Relaxed structures: Cmcm Gd3NbO7(111) on C2/c GdNbO4(110)

1 cell of Gd3NbO7(111) on 2 of GdNbO4(110), with [1-10] along [1-10]; the film is strained by +4.0% and −3.8% in the plane and +0.2% along its normal. The learned potential PET-MAD placed the film on the substrate, for up to three pairs of terminations. DFT then relaxed up to 6 Å on each side of the interface, with the rest of the substrate held and the rest of the film rigid, and the same atoms of each slab alone.

The interface (40 Gd, 24 Nb and 120 O atoms), relaxed in r2SCAN+rVV10:
184
Lattice="-2.3486 6.1138 0 -7.8414 -6.1138 0 0 0 51.2" pbc="T T F"
O -6.197 -0.032 6.872
O -1.101 -0.032 6.872
Gd -7.646 -1.77 7.338
Gd -2.551 -1.77 7.338
O -6.821 -3.855 7.449
O -4.074 2.259 7.449
O -6.539 2.837 7.783
O -1.444 2.837 7.783
Nb -7.978 -5.205 8.119
Nb -5.232 0.909 8.119
O -8.979 -0.415 8.448
O -3.884 -0.415 8.448
O -6.532 -1.724 9.123
O -3.785 4.39 9.123
Nb -5.327 -3.182 9.294
Nb -2.581 2.932 9.294
O -6.339 1.056 9.709
O -1.244 1.056 9.709
O -6.493 -4.421 10.165
O -3.746 1.692 10.165
O -9.238 -2.451 10.519
O -4.143 -2.451 10.519
Gd -7.935 -0.452 10.566
Gd -2.84 -0.452 10.566
Gd -8.106 -4.032 11.767
O -6.803 -2.061 11.802
Gd -5.359 2.081 11.767
O -4.057 4.053 11.802
O -9.518 -0.102 12.2
O -4.423 -0.102 12.2
O -6.97 0.532 12.506
O -1.875 0.533 12.506
Nb -5.573 -1.406 13.014
Nb -2.827 4.708 13.014
O -4.38 -2.799 13.275
O -1.633 3.314 13.275
O -6.966 -4.013 13.772
O -4.219 2.101 13.772
Nb -8.121 0.708 14.033
Nb -3.026 0.708 14.033
O -6.724 -1.231 14.541
O -1.629 -1.231 14.541
O -9.271 -0.596 14.847
O -4.176 -0.596 14.847
Gd -8.32 -2.781 15.298
O -6.927 1.371 15.285
O -1.832 1.371 15.285
Gd -5.573 3.333 15.298
O -7.165 -4.375 16.544
Gd -5.772 -0.223 16.531
Gd -0.677 -0.223 16.531
O -4.418 1.738 16.544
O -4.82 -2.408 16.983
O -2.074 3.706 16.983
O -7.368 -1.773 17.289
O -4.621 4.34 17.289
Nb -5.971 -3.712 17.797
Nb -3.225 2.402 17.797
O -7.126 1.009 18.058
O -2.031 1.009 18.058
O -9.712 -0.205 18.555
O -4.617 -0.205 18.555
Nb -8.518 -1.598 18.816
Nb -3.424 -1.598 18.816
O -7.122 -3.537 19.324
O -4.375 2.577 19.324
O -4.574 -2.902 19.63
O -1.828 3.212 19.63
O -7.321 -0.951 20.062
O -2.267 -0.943 20.113
Gd -5.967 1.018 20.094
Gd -0.873 1.041 20.073
Gd -6.177 -2.564 21.322
O -9.95 -0.55 21.319
Gd -3.411 3.564 21.289
O -4.849 -0.597 21.404
O -2.593 1.335 21.563
O -7.651 1.383 21.664
O -5.098 2.132 22.027
O -7.806 -4.074 22.228
Nb -3.485 0.015 22.521
Nb -8.728 0.094 22.545
O -7.537 -1.311 22.806
O -2.417 -1.457 22.941
O -2.202 3.571 23.229
O -4.99 -2.561 23.396
Nb -6.008 2.284 23.659
Nb -1.005 2.305 23.832
O -4.636 0.472 24.014
O -9.75 0.201 24.164
O -2.087 0.814 24.2
O -7.181 0.96 24.353
Gd -6.195 -1.153 24.692
Gd -3.423 4.752 24.968
O -7.488 -3.22 25.11
O -5.081 2.922 25.207
O -2.115 2.955 25.702
Gd -8.777 0.972 26.12
Gd -3.642 1.089 26.051
O -7.543 -0.968 26.429
O -4.933 -0.804 26.47
O -2.349 -0.567 26.628
O -2.112 5.236 26.983
Nb -8.636 -2.467 27.058
Gd -3.633 -2.449 27.422
O -7.713 -4.133 27.62
O -7.362 1.818 27.568
O -4.714 1.62 28.09
Gd -6.287 -0.148 28.22
O -2.205 2.454 28.167
Gd -1.205 0.178 28.424
O -7.995 -1.826 28.817
O -5.036 -1.857 29.103
O -4.397 4.169 29.073
Nb -3.517 2.402 29.514
Gd -6.349 -3.688 29.62
O -2.852 0.628 30.066
O -7.69 -5.564 30.174
O -7.08 0.565 30.263
Gd -3.627 -1.494 30.807
Gd -8.717 -1.118 30.924
O -2.396 3.177 30.943
O -4.894 2.422 31.046
O -7.61 -2.938 31.407
O -5.004 -3.339 31.708
Gd -1.172 1.279 31.861
Nb -6.198 1.191 31.954
O -4.999 -0.39 32.207
O -2.366 -0.766 32.479
O -7.483 -0.085 32.823
Gd -3.703 3.495 32.952
O -2.051 5.108 33.04
Gd -6.378 -2.304 33.149
O -5.406 1.897 33.603
O -2.391 1.824 33.739
O -7.252 -4.4 33.769
Nb -8.832 -0.019 34.299
Gd -3.681 -0.032 34.314
O -5.006 -1.885 34.903
O -7.924 -1.787 34.861
O -4.357 4.144 35.035
Gd -1.003 2.288 35.469
O -7.63 0.772 35.681
Gd -6.079 2.532 35.689
O -10.122 0.033 35.807
O -4.989 0.722 36.138
O -2.382 0.321 36.439
Gd -6.392 -1.175 36.592
Nb -3.576 4.852 36.685
O -2.377 3.27 36.938
O -7.586 -3.219 37.21
O -4.862 3.575 37.554
Gd -6.575 -5.072 37.683
O -4.922 -3.46 37.771
Gd -3.757 1.356 37.88
O -2.785 5.558 38.334
O -4.63 -0.74 38.5
O -7.611 -0.63 38.47
Nb -3.86 -2.483 39.011
Gd -8.836 -2.587 39.101
O -2.36 1.704 39.575
O -5.284 1.905 39.569
O -7.392 -4.294 39.715
Gd -6.226 -0.226 40.142
O -2.638 -1.629 40.371
Gd -1.01 0.009 40.384
O -5.142 -2.333 40.506
O -2.382 4.238 41.112
O -7.602 -2.001 41.165
O -7.526 1.147 41.216
Gd -3.792 2.423 41.252
Nb -6.481 -3.57 41.4
O -5.023 0.333 41.914
O -7.62 -5.124 42.223
Gd -3.86 -1.467 42.269
O -2.455 0.489 42.373
O -5.592 -3.042 42.997
O -4.997 3.024 42.955
Gd -8.994 -1.338 43.118
Gd -6.481 1.323 43.203
Nb -1.11 1.042 43.562
O -7.449 -0.322 43.972
O -1.283 2.784 44.103
O -0.466 -0.337 44.52

The strained slab of Cmcm Gd3NbO7(111) alone (24 Gd, 8 Nb and 56 O atoms), relaxed in r2SCAN+rVV10:
88
Lattice="-2.3486 6.1138 0 -7.8414 -6.1138 0 0 0 32" pbc="T T F"
O -1.545 2.576 6.533
Gd -8.889 0.626 7.035
O -7.573 -1.252 7.086
Gd -3.404 1.111 7.232
O -4.772 -0.647 7.332
O -2.2 -0.519 7.58
O -7.226 1.65 7.829
Nb -8.646 -2.561 7.957
Gd -3.625 -2.339 8.213
O -9.795 -1.019 8.263
O -7.55 -4.255 8.513
Gd -6.253 -0.217 8.892
O -4.754 1.659 9.007
O -2.231 2.26 9.003
Gd -1.152 0.134 9.41
O -7.743 -1.933 9.751
O -4.937 -1.941 9.876
O -4.38 4.151 9.974
Nb -3.54 2.4 10.433
Gd -6.388 -3.647 10.548
O -2.844 0.621 11.006
O -7.625 -5.556 11.132
O -6.967 0.56 11.082
Gd -3.626 -1.504 11.68
Gd -8.631 -1.124 11.737
O -2.363 3.194 11.771
O -4.864 2.418 11.959
O -7.603 -2.97 12.287
O -4.997 -3.371 12.588
Gd -1.165 1.247 12.741
Nb -6.191 1.159 12.834
O -4.992 -0.422 13.087
O -2.359 -0.798 13.359
O -7.476 -0.117 13.703
Gd -3.696 3.463 13.832
O -2.044 5.075 13.92
Gd -6.371 -2.336 14.029
O -5.399 1.865 14.483
O -7.245 -4.432 14.649
O -2.384 1.792 14.619
Nb -8.825 -0.051 15.179
Gd -3.674 -0.064 15.194
O -7.917 -1.819 15.741
O -4.999 -1.917 15.783
O -4.35 4.112 15.915
Gd -0.995 2.256 16.349
O -7.623 0.74 16.561
Gd -6.071 2.5 16.569
O -10.115 0.001 16.687
O -4.981 0.69 17.019
O -2.375 0.289 17.319
Gd -6.385 -1.207 17.472
Nb -3.569 4.82 17.565
O -2.37 3.238 17.818
O -7.579 -3.251 18.09
O -4.854 3.543 18.434
Gd -6.567 -5.104 18.563
O -4.915 -3.492 18.651
Gd -3.749 1.324 18.76
O -2.778 5.526 19.214
O -7.603 -0.662 19.35
O -4.623 -0.772 19.38
Nb -3.853 -2.515 19.891
Gd -8.829 -2.619 19.981
O -5.276 1.873 20.449
O -2.353 1.672 20.455
O -7.385 -4.326 20.595
Gd -6.219 -0.258 21.022
O -2.631 -1.661 21.251
Gd -1.003 -0.023 21.264
O -5.135 -2.365 21.386
O -7.595 -2.032 22.046
O -2.375 4.206 21.992
O -7.519 1.115 22.096
Gd -3.785 2.391 22.132
Nb -6.473 -3.602 22.28
O -5.016 0.301 22.794
O -7.613 -5.156 23.103
Gd -3.852 -1.499 23.149
O -2.448 0.457 23.253
O -4.99 2.992 23.835
O -5.584 -3.074 23.877
Gd -8.987 -1.37 23.998
Gd -6.474 1.291 24.083
Nb -1.103 1.01 24.442
O -7.442 -0.354 24.852
O -1.276 2.752 24.983
O -2.808 5.745 25.4

The interface (40 Gd, 24 Nb and 120 O atoms), relaxed in r2SCAN+rVV10:
184
Lattice="-2.3486 6.1138 0 -7.8414 -6.1138 0 0 0 50.4" pbc="T T F"
O -6.197 -0.032 6.686
O -1.101 -0.032 6.686
Gd -7.646 -1.77 7.153
Gd -2.551 -1.77 7.153
O -6.821 -3.855 7.263
O -4.074 2.259 7.263
O -6.539 2.837 7.597
O -1.444 2.837 7.597
Nb -7.978 -5.205 7.934
Nb -5.232 0.909 7.934
O -8.979 -0.415 8.263
O -3.884 -0.415 8.263
O -6.532 -1.724 8.938
O -3.785 4.39 8.938
Nb -5.327 -3.182 9.108
Nb -2.581 2.932 9.108
O -6.339 1.056 9.523
O -1.244 1.056 9.523
O -6.493 -4.421 9.98
O -3.746 1.692 9.98
O -9.238 -2.451 10.333
O -4.143 -2.451 10.333
Gd -7.935 -0.452 10.38
Gd -2.84 -0.452 10.38
Gd -8.106 -4.032 11.582
O -6.803 -2.061 11.617
Gd -5.359 2.081 11.582
O -4.057 4.053 11.617
O -9.518 -0.102 12.014
O -4.423 -0.102 12.014
O -6.97 0.532 12.32
O -1.875 0.533 12.32
Nb -5.573 -1.406 12.828
Nb -2.827 4.708 12.828
O -4.38 -2.799 13.089
O -1.633 3.314 13.089
O -6.966 -4.013 13.586
O -4.219 2.101 13.586
Nb -8.121 0.708 13.847
Nb -3.026 0.708 13.847
O -6.724 -1.231 14.355
O -1.629 -1.231 14.355
O -9.271 -0.596 14.661
O -4.176 -0.596 14.661
Gd -8.32 -2.781 15.113
O -6.927 1.371 15.1
O -1.832 1.371 15.1
Gd -5.573 3.333 15.113
Gd -5.772 -0.223 16.346
Gd -0.677 -0.223 16.346
O -7.165 -4.375 16.359
O -4.418 1.738 16.359
O -4.82 -2.408 16.797
O -2.074 3.706 16.797
O -7.368 -1.773 17.103
O -4.621 4.34 17.103
Nb -5.971 -3.712 17.611
Nb -3.225 2.402 17.611
O -7.126 1.009 17.873
O -2.031 1.009 17.873
O -9.712 -0.205 18.369
O -4.617 -0.205 18.369
Nb -8.518 -1.598 18.63
Nb -3.424 -1.598 18.63
O -7.122 -3.537 19.139
O -4.375 2.577 19.139
O -4.574 -2.902 19.444
O -1.828 3.212 19.444
O -7.325 -0.941 19.886
O -2.251 -0.943 19.897
Gd -5.964 1.031 19.918
Gd -0.885 1.032 19.904
Gd -6.162 -2.56 21.078
O -9.947 -0.561 21.14
Gd -3.447 3.562 21.127
O -4.851 -0.517 21.235
O -7.695 1.34 21.392
O -2.558 1.366 21.493
O -7.811 -4.03 21.925
O -5.037 2.032 22.092
Nb -8.653 0.038 22.327
Nb -3.568 0.087 22.435
O -7.5 -1.416 22.662
O -2.385 -1.328 22.706
O -4.877 -2.502 22.95
O -2.157 3.67 23.014
Nb -0.936 2.375 23.513
Nb -6.087 2.33 23.669
O -9.665 0.367 23.914
O -7.098 0.803 24.02
O -2.035 0.896 24.101
O -4.463 0.264 24.181
Gd -6.134 -1.349 24.492
Gd -3.366 4.864 24.64
O -7.629 -3.154 24.886
O -4.71 2.801 24.953
O -4.968 -3.055 25.428
O -2.316 2.946 25.449
Nb -3.231 1.268 25.785
Gd -8.56 1.154 25.945
O -2.685 -0.587 26.158
O -7.021 -0.686 26.485
O -2.109 5.488 26.473
Gd -3.494 -2.691 26.982
Gd -8.74 -2.465 27.042
O -4.749 1.219 27.11
O -2.253 1.626 27.458
O -7.455 -4.138 27.628
O -7.145 1.578 28
Nb -6.056 -0.043 28.134
O -4.952 -1.648 28.347
Gd -0.961 -0.081 28.27
O -4.611 4.135 28.713
O -7.36 -1.233 29.068
Gd -3.581 2.202 29.218
O -1.955 3.934 29.202
Gd -6.276 -3.433 29.35
O -5.227 0.607 29.786
O -9.474 0.476 29.983
O -2.299 0.56 30.069
Nb -8.698 -1.247 30.528
Gd -3.543 -1.279 30.612
O -4.894 -3.113 31.134
O -7.811 -3.015 31.092
O -4.244 2.917 31.267
Gd -0.89 1.061 31.701
O -7.517 -0.456 31.913
Gd -5.966 1.304 31.921
O -2.168 4.919 32.038
O -4.876 -0.505 32.37
O -2.27 -0.906 32.67
Gd -6.28 -2.402 32.824
Nb -3.464 3.624 32.916
O -2.265 2.042 33.169
O -7.474 -4.447 33.442
O -4.749 2.347 33.785
Gd -8.811 -0.186 33.914
O -7.159 1.426 34.003
Gd -3.644 0.128 34.112
O -2.672 4.33 34.565
O -4.518 -1.968 34.731
O -7.498 -1.857 34.701
Nb -6.099 2.413 35.261
Gd -0.947 2.4 35.276
O -5.19 0.645 35.823
O -2.273 0.547 35.866
O -9.464 0.463 35.998
Gd -6.11 -1.393 36.432
O -4.896 3.204 36.644
Gd -3.345 4.964 36.652
O -5.039 -3.649 36.769
O -2.255 3.155 37.101
O -7.49 -3.36 37.401
Nb -8.684 1.17 37.647
Gd -3.658 1.258 37.555
O -7.485 -0.411 37.9
O -4.852 -0.787 38.173
O -9.969 -0.107 38.516
O -2.228 -1.034 38.717
Gd -3.895 -2.651 38.758
Gd -8.866 -2.279 38.78
O -4.904 1.771 39.313
O -5.566 -4.329 39.376
O -1.791 1.681 39.409
Gd -6.091 -0.158 39.915
Nb -1.167 -0.09 39.992
O -2.583 4.25 40.446
O -7.56 -1.848 40.535
O -4.797 -1.862 40.685
Gd -3.497 2.209 40.975
O -2.455 0.09 41.4
O -7.75 -5.535 41.484
Gd -6.282 -3.581 41.529
O -4.909 0.437 41.963
O -5.078 3.328 42.077
Gd -8.916 -1.482 42.155
Nb -3.837 -1.237 42.488
O -7.581 0.732 42.474
O -2.482 2.83 42.791
O -7.755 -3.155 43.055
Gd -1.278 1.222 43.152
Gd -5.976 1.727 43.312
O -4.91 -2.523 43.37
O -2.951 -0.342 43.883

The strained slab of Cmcm Gd3NbO7(111) alone (24 Gd, 8 Nb and 56 O atoms), relaxed in r2SCAN+rVV10:
88
Lattice="-2.3486 6.1138 0 -7.8414 -6.1138 0 0 0 32" pbc="T T F"
O -4.152 2.696 6.552
O -3.355 -0.426 6.884
O -5.062 -3.431 7.054
Nb -3.551 1.285 7.489
Gd -8.36 0.978 7.79
Gd -3.485 -2.413 7.91
O -6.912 -0.8 8.077
O -9.894 -0.734 8.074
O -2.219 1.798 8.721
Gd -8.649 -2.338 8.799
O -4.882 1.266 8.819
O -7.481 -4.175 9.136
Nb -6.039 -0.247 9.681
Gd -0.886 -0.074 9.796
O -7.312 1.184 9.799
O -4.905 -1.804 9.924
O -4.627 4.198 9.938
O -7.388 -1.436 10.595
Gd -3.703 2.281 10.7
O -2.024 3.926 10.758
Gd -6.248 -3.537 10.908
O -5.152 0.486 11.363
O -9.492 0.418 11.526
O -2.306 0.616 11.505
Gd -3.642 -1.217 12.034
Nb -8.707 -1.301 12.091
O -7.832 -3.052 12.612
O -4.915 -3.15 12.655
O -4.265 2.879 12.787
Gd -0.911 1.023 13.221
O -7.538 -0.493 13.433
Gd -5.987 1.267 13.441
O -2.189 4.881 13.558
O -4.897 -0.543 13.89
O -2.291 -0.944 14.191
Gd -6.301 -2.44 14.344
Nb -3.485 3.587 14.436
O -2.286 2.005 14.689
O -7.495 -4.484 14.962
O -4.77 2.31 15.305
Gd -8.832 -0.223 15.434
O -7.179 1.389 15.523
Gd -3.665 0.091 15.632
O -2.693 4.293 16.085
O -7.519 -1.895 16.221
O -4.539 -2.005 16.252
Nb -6.12 2.376 16.781
Gd -0.968 2.363 16.797
O -5.211 0.608 17.343
O -2.294 0.51 17.386
O -9.485 0.426 17.518
Gd -6.131 -1.43 17.952
O -4.917 3.167 18.164
Gd -3.365 4.927 18.172
O -5.06 -3.686 18.289
O -2.276 3.117 18.621
O -7.511 -3.398 18.922
Gd -3.679 1.221 19.075
Nb -8.705 1.133 19.167
O -7.506 -0.449 19.42
O -4.873 -0.824 19.693
O -9.99 -0.144 20.037
O -2.249 -1.072 20.237
Gd -3.916 -2.689 20.278
Gd -8.887 -2.316 20.3
O -4.925 1.733 20.833
O -1.812 1.644 20.929
O -7.936 1.747 20.896
Gd -6.112 -0.195 21.435
Nb -1.188 -0.128 21.512
O -2.604 4.212 21.966
O -7.581 -1.885 22.055
O -4.818 -1.9 22.205
Gd -3.518 2.171 22.495
O -2.476 0.053 22.92
O -7.771 -5.573 23.004
Gd -6.303 -3.619 23.049
O -4.93 0.4 23.483
O -5.099 3.291 23.597
Gd -8.937 -1.52 23.675
Nb -3.858 -1.274 24.008
O -7.602 0.694 23.994
O -2.503 2.793 24.311
O -7.776 -3.192 24.575
Gd -1.299 1.184 24.672
Gd -5.997 1.69 24.832
O -4.931 -2.561 24.89
O -2.972 -0.38 25.403
